Relaxed point defects in Tm4As3Se (I4/mmm)

Each is one defect in a periodic cell, named by the atoms that it adds and removes. Nearby atoms may have rearranged, and its site needn't be the most stable one. Unless it was free, the lattice is the bulk crystal's, which may come from another functional.

One Se vacancy (As18Se5Tm24), relaxed in r2SCAN:
47
Lattice="2.8488 -8.5465 -5.6964 2.8488 8.5465 -5.6964 8.5465 -2.8488 5.6964" pbc="T T T"
As 5.698 0.001 -11.369
Tm 5.698 0 -8.583
As 5.698 -2.844 -8.539
As 8.541 0 -8.541
As 5.696 2.844 -8.54
Se 5.693 -5.675 -5.696
As 2.855 -2.843 -5.694
Tm 5.699 -2.838 -5.694
As 8.539 -2.843 -5.696
Tm 11.395 -2.848 -5.698
Tm 2.863 0 -5.691
Tm 8.532 0 -5.702
Se 11.367 0 -5.7
As 2.856 2.843 -5.696
Tm 5.696 2.838 -5.699
As 8.54 2.843 -5.698
Tm 2.848 5.696 -5.694
Se 5.702 5.675 -5.696
Tm 8.546 -8.547 -2.914
Tm 2.854 -2.845 -2.901
As 5.699 -2.844 -2.853
Tm 8.547 -2.847 -2.908
As 2.855 0 -2.851
As 8.542 0 -2.854
Tm 2.849 2.844 -2.902
As 5.698 2.844 -2.854
Tm 8.544 2.845 -2.91
Tm 5.693 -5.702 -2.795
As 8.546 -5.698 -2.849
Tm 11.398 -5.694 -2.786
As 11.4 -2.849 -2.842
Tm 5.697 0 -2.81
Tm 11.395 -0.001 -2.789
Tm 5.698 5.703 -2.795
Tm 11.381 -8.545 0
Tm 8.546 -5.698 0
Tm 5.712 -2.851 0
Se 8.574 -2.849 0.004
Tm 2.849 0 0
As 5.697 -0.001 -0.024
Tm 8.547 -0.001 0.002
Se 8.546 2.849 0
Tm 5.699 2.85 -0.002
As 8.547 -5.698 2.849
As 5.698 -2.85 2.848
As 8.546 0.001 2.848
Tm 8.547 -2.849 2.914
